Relaxed structures: P4/nmm ZrSiSe(001) on Fm-3m TiC(100)

9 cells of ZrSiSe(001) on 13 of TiC(100), with [010] along [015]; the film is strained by +1.8% and +1.8% in the plane and −2.1% along its normal. The learned potential PET-MAD placed the film on the substrate, for up to three pairs of terminations. DFT then relaxed up to 6 Å on each side of the interface, with the rest of the substrate held and the rest of the film rigid, and the same atoms of each slab alone.

The interface (78 C, 36 Se, 36 Si, 78 Ti and 36 Zr atoms), relaxed in r2SCAN+rVV10:
264
Lattice="-9.1767 -6.1178 0 6.1178 -9.1767 0 0 0 43.2" pbc="T T F"
C -3.06 -12.236 7.399
C -0.001 -12.236 7.399
C -6.119 -9.177 7.399
C -3.06 -9.177 7.399
C -0.001 -9.177 7.399
C 3.058 -9.177 7.399
C -6.119 -6.118 7.399
C -3.06 -6.118 7.399
C -0.001 -6.118 7.399
C 3.058 -6.118 7.399
C -3.06 -3.059 7.399
C -0.001 -3.059 7.399
C -0.001 0 7.399
Ti -1.531 -13.764 7.5
Ti -4.59 -10.706 7.5
Ti -1.531 -10.706 7.5
Ti 1.528 -10.706 7.5
Ti -7.649 -7.647 7.5
Ti -4.59 -7.647 7.5
Ti -1.531 -7.647 7.5
Ti 1.528 -7.647 7.5
Ti 4.587 -7.647 7.5
Ti -4.59 -4.588 7.5
Ti -1.531 -4.588 7.5
Ti 1.528 -4.588 7.5
Ti -1.531 -1.529 7.5
C -1.531 -13.766 9.572
Ti -3.06 -12.234 9.589
Ti -0.001 -12.234 9.589
C -4.59 -10.707 9.572
C -1.531 -10.707 9.572
C 1.528 -10.707 9.572
Ti -6.119 -9.175 9.589
Ti -3.06 -9.175 9.589
Ti -0.001 -9.175 9.589
Ti 3.058 -9.175 9.589
Ti 6.117 -9.175 9.589
C -7.649 -7.648 9.572
C -4.59 -7.648 9.572
C -1.531 -7.648 9.572
C 1.528 -7.648 9.572
C 4.587 -7.648 9.572
Ti -6.119 -6.116 9.589
Ti -3.06 -6.116 9.589
Ti -0.001 -6.116 9.589
Ti 3.058 -6.116 9.589
C -4.59 -4.589 9.572
C -1.531 -4.589 9.572
C 1.528 -4.589 9.572
Ti -3.06 -3.057 9.589
Ti -0.001 -3.057 9.589
C -1.531 -1.53 9.572
Ti -1.53 -13.763 11.733
C -3.059 -12.236 11.725
C 0 -12.236 11.725
Ti -4.589 -10.704 11.733
Ti -1.531 -10.704 11.733
Ti 1.528 -10.704 11.733
C -6.118 -9.178 11.725
C -3.059 -9.178 11.725
C 0 -9.178 11.725
C 3.058 -9.178 11.725
Ti -7.648 -7.645 11.733
Ti -4.589 -7.645 11.733
Ti -1.531 -7.645 11.733
Ti 1.528 -7.645 11.733
Ti 4.587 -7.645 11.733
C -6.118 -6.119 11.725
C -3.059 -6.119 11.725
C 0 -6.119 11.725
C 3.059 -6.119 11.725
Ti -4.589 -4.586 11.733
Ti -1.53 -4.586 11.733
Ti 1.528 -4.586 11.733
C -3.059 -3.06 11.725
C 0 -3.06 11.725
Ti -1.531 -1.527 11.733
C 0 -0.001 11.725
C -1.531 -13.764 13.898
Ti -3.06 -12.237 13.881
Ti -0.002 -12.235 13.887
C -4.59 -10.706 13.896
C -1.529 -10.706 13.896
C 1.529 -10.705 13.899
Ti -6.12 -9.176 13.881
Ti -3.06 -9.176 13.889
Ti 0.001 -9.176 13.881
Ti 3.057 -9.177 13.886
Ti 6.116 -9.175 13.886
C -7.648 -7.647 13.899
C -4.59 -7.646 13.896
C -1.53 -7.645 13.896
C 1.529 -7.647 13.898
C 4.588 -7.646 13.899
Ti -6.117 -6.117 13.887
Ti -3.06 -6.115 13.881
Ti -0.001 -6.119 13.887
Ti 3.059 -6.116 13.887
C -4.589 -4.587 13.898
C -1.531 -4.587 13.899
C 1.528 -4.587 13.898
Ti -3.058 -3.06 13.886
Ti 0.001 -3.057 13.886
C -1.53 -1.528 13.9
Ti -1.524 -13.767 16.027
Ti -4.586 -10.702 16.02
Ti -1.533 -10.703 16.021
Ti 1.53 -10.712 16.02
Ti -7.649 -7.64 16.02
Ti -4.586 -7.649 16.021
Ti -1.533 -7.65 16.021
Ti 1.532 -7.64 16.027
Ti 4.581 -7.648 16.021
Ti -4.595 -4.585 16.027
Ti -1.524 -4.587 16.02
Ti 1.526 -4.594 16.027
Ti -1.53 -1.529 16.032
C -3.059 -12.233 16.056
C -0.003 -12.24 16.061
C -6.116 -9.177 16.056
C -3.06 -9.176 16.053
C -0.003 -9.175 16.056
C 3.059 -9.179 16.064
C 6.114 -9.177 16.065
C -6.116 -6.113 16.062
C -3.061 -6.12 16.056
C 0.004 -6.119 16.061
C 3.054 -6.115 16.062
C -3.057 -3.058 16.064
C -0.001 -3.056 16.065
Ti -3.064 -15.28 18.142
Ti -3.062 -12.236 18.102
Ti -6.119 -9.173 18.102
Ti 0 -9.179 18.102
Ti 3.045 -9.182 18.142
Ti -3.056 -6.117 18.103
Ti -3.054 -3.072 18.14
Ti 0.013 -3.054 18.141
C -1.539 -13.777 18.229
Ti -0.012 -12.229 18.159
C -4.578 -10.707 18.214
C -1.528 -10.694 18.214
C 1.512 -10.716 18.204
Ti -3.059 -9.177 18.179
C -4.592 -7.658 18.214
C 1.542 -7.655 18.228
C -7.632 -7.634 18.204
C -1.542 -7.644 18.215
C 4.576 -7.63 18.204
Ti -6.107 -6.124 18.157
Ti -0.006 -6.129 18.157
Ti 3.065 -6.106 18.158
C -4.58 -4.574 18.229
C -1.519 -4.604 18.203
C 1.516 -4.579 18.23
C -1.53 -1.529 18.253
Se -0.959 -12.224 21.143
Se -3.042 -9.186 21.123
Se -0.002 -7.106 21.144
Se -5.121 -6.145 21.144
Se 3.096 -5.15 21.143
Se 2.08 -10.143 21.202
Se 5.181 -8.187 21.2
Se -2.082 -4.067 21.206
Se 1.019 -2.11 21.204
Zr -3.531 -11.738 22.24
Zr -0.488 -9.676 22.24
Zr -5.593 -8.695 22.24
Zr 2.579 -7.646 22.244
Zr -2.55 -6.633 22.241
Zr -7.617 -5.627 22.244
Zr 0.518 -4.609 22.244
Zr -4.58 -3.567 22.244
Zr -1.51 -1.538 22.25
Si -2.521 -13.265 24.363
Si 0.528 -11.217 24.364
Si -2.016 -10.712 24.36
Si -4.566 -10.21 24.36
Si 3.592 -9.182 24.368
Si 1.039 -8.667 24.363
Si -1.514 -8.161 24.36
Si -4.065 -7.66 24.36
Si -6.608 -7.154 24.364
Si 4.105 -6.636 24.364
Si 1.548 -6.127 24.364
Si -1.009 -5.618 24.364
Si -3.559 -5.106 24.364
Si -6.099 -4.597 24.364
Si 2.057 -3.587 24.363
Si -0.494 -3.072 24.368
Si -3.044 -2.554 24.368
Si 0.023 -0.522 24.368
Zr -1.001 -12.245 26.506
Zr 2.058 -10.205 26.506
Zr -3.04 -9.186 26.506
Zr 5.117 -8.166 26.506
Zr 0.019 -7.146 26.506
Zr -5.079 -6.127 26.506
Zr 3.078 -5.107 26.506
Zr -2.02 -4.087 26.506
Zr 1.039 -2.048 26.506
Se -3.55 -11.735 27.499
Se -0.491 -9.696 27.499
Se -5.589 -8.677 27.499
Se 2.568 -7.657 27.499
Se -2.53 -6.637 27.499
Se -7.628 -5.618 27.499
Se 0.529 -4.598 27.499
Se -4.569 -3.578 27.499
Se -1.511 -1.539 27.499
Se -1.003 -12.245 29.584
Se 2.056 -10.206 29.584
Se -3.042 -9.186 29.584
Se 5.115 -8.167 29.584
Se 0.017 -7.147 29.584
Se -5.081 -6.128 29.584
Se 3.076 -5.108 29.584
Se -2.022 -4.088 29.584
Se 1.036 -2.049 29.584
Zr -3.551 -11.736 30.577
Zr -0.492 -9.697 30.577
Zr -5.59 -8.677 30.577
Zr 2.567 -7.657 30.577
Zr -2.532 -6.638 30.577
Zr -7.63 -5.618 30.577
Zr 0.527 -4.599 30.577
Zr -4.571 -3.579 30.577
Zr -1.512 -1.54 30.577
Si -2.533 -13.266 32.719
Si 0.525 -11.227 32.719
Si -2.024 -10.716 32.718
Si -4.573 -10.207 32.719
Si 3.584 -9.188 32.719
Si 1.035 -8.677 32.718
Si -1.514 -8.168 32.719
Si -4.064 -7.657 32.718
Si -6.612 -7.148 32.719
Si 4.093 -6.637 32.718
Si 1.545 -6.129 32.719
Si -1.005 -5.618 32.718
Si -3.553 -5.109 32.719
Si -6.103 -4.598 32.718
Si 2.054 -3.578 32.718
Si -0.494 -3.07 32.719
Si -3.044 -2.559 32.718
Si 0.015 -0.519 32.718
Zr -1.004 -12.244 34.854
Zr 2.055 -10.205 34.854
Zr -3.043 -9.185 34.854
Zr 5.114 -8.166 34.854
Zr 0.016 -7.146 34.854
Zr -5.082 -6.126 34.854
Zr 3.075 -5.107 34.854
Zr -2.024 -4.087 34.854
Zr 1.035 -2.048 34.854
Se -3.553 -11.734 35.944
Se -0.494 -9.695 35.944
Se -5.593 -8.675 35.944
Se 2.564 -7.655 35.944
Se -2.534 -6.636 35.944
Se -7.632 -5.616 35.944
Se 0.525 -4.596 35.944
Se -4.573 -3.577 35.944
Se -1.514 -1.538 35.944

The strained slab of P4/nmm ZrSiSe(001) alone (36 Se, 36 Si and 36 Zr atoms), relaxed in r2SCAN+rVV10:
108
Lattice="-9.1767 -6.1178 0 6.1178 -9.1767 0 0 0 28" pbc="T T F"
Se -1.001 -12.245 6.614
Se 2.058 -10.205 6.614
Se -3.04 -9.186 6.613
Se 5.117 -8.166 6.614
Se 0.019 -7.146 6.613
Se -5.08 -6.127 6.614
Se 3.078 -5.107 6.613
Se -2.021 -4.087 6.614
Se 1.038 -2.048 6.614
Zr -3.55 -11.735 7.692
Zr -0.491 -9.695 7.692
Zr -5.589 -8.676 7.692
Zr 2.568 -7.656 7.692
Zr -2.53 -6.636 7.692
Zr -7.628 -5.617 7.692
Zr 0.529 -4.597 7.692
Zr -4.569 -3.578 7.692
Zr -1.511 -1.538 7.692
Si -2.53 -13.264 9.827
Si 0.529 -11.225 9.826
Si -2.02 -10.715 9.827
Si -4.569 -10.205 9.826
Si 3.588 -9.185 9.826
Si 1.039 -8.676 9.827
Si -1.51 -8.166 9.826
Si -4.059 -7.657 9.827
Si -6.608 -7.147 9.827
Si 4.098 -6.637 9.827
Si 1.549 -6.127 9.826
Si -1.001 -5.617 9.827
Si -3.55 -5.107 9.826
Si -6.099 -4.598 9.827
Si 2.058 -3.578 9.827
Si -0.491 -3.068 9.827
Si -3.04 -2.558 9.827
Si 0.019 -0.519 9.827
Zr -1 -12.245 11.968
Zr 2.059 -10.206 11.968
Zr -3.039 -9.186 11.968
Zr 5.118 -8.166 11.968
Zr 0.02 -7.147 11.968
Zr -5.079 -6.127 11.968
Zr 3.079 -5.108 11.968
Zr -2.02 -4.088 11.968
Zr 1.039 -2.049 11.968
Se -3.549 -11.736 12.961
Se -0.49 -9.697 12.961
Se -5.588 -8.677 12.961
Se 2.569 -7.657 12.961
Se -2.53 -6.638 12.961
Se -7.628 -5.618 12.961
Se 0.529 -4.599 12.961
Se -4.569 -3.579 12.961
Se -1.51 -1.54 12.961
Se -1.002 -12.246 15.046
Se 2.057 -10.207 15.046
Se -3.041 -9.187 15.046
Se 5.116 -8.167 15.046
Se 0.017 -7.148 15.046
Se -5.081 -6.128 15.046
Se 3.076 -5.108 15.046
Se -2.022 -4.089 15.046
Se 1.037 -2.05 15.046
Zr -3.55 -11.737 16.039
Zr -0.492 -9.697 16.039
Zr -5.59 -8.678 16.039
Zr 2.567 -7.658 16.039
Zr -2.531 -6.638 16.039
Zr -7.629 -5.619 16.039
Zr 0.528 -4.599 16.039
Zr -4.57 -3.58 16.039
Zr -1.511 -1.54 16.039
Si -2.533 -13.267 18.181
Si 0.526 -11.227 18.181
Si -2.024 -10.716 18.18
Si -4.572 -10.208 18.181
Si 3.585 -9.188 18.181
Si 1.035 -8.677 18.18
Si -1.513 -8.169 18.181
Si -4.063 -7.657 18.18
Si -6.611 -7.149 18.181
Si 4.094 -6.638 18.18
Si 1.546 -6.129 18.181
Si -1.004 -5.618 18.18
Si -3.552 -5.11 18.181
Si -6.102 -4.599 18.18
Si 2.055 -3.579 18.18
Si -0.494 -3.07 18.181
Si -3.043 -2.559 18.18
Si 0.016 -0.52 18.18
Zr -1.003 -12.245 20.316
Zr 2.056 -10.206 20.316
Zr -3.043 -9.186 20.316
Zr 5.115 -8.166 20.316
Zr 0.016 -7.147 20.316
Zr -5.082 -6.127 20.316
Zr 3.075 -5.107 20.316
Zr -2.023 -4.088 20.316
Zr 1.036 -2.049 20.316
Se -3.553 -11.735 21.407
Se -0.494 -9.695 21.407
Se -5.592 -8.676 21.407
Se 2.565 -7.656 21.407
Se -2.533 -6.636 21.407
Se -7.631 -5.617 21.407
Se 0.526 -4.597 21.407
Se -4.572 -3.578 21.407
Se -1.513 -1.538 21.407
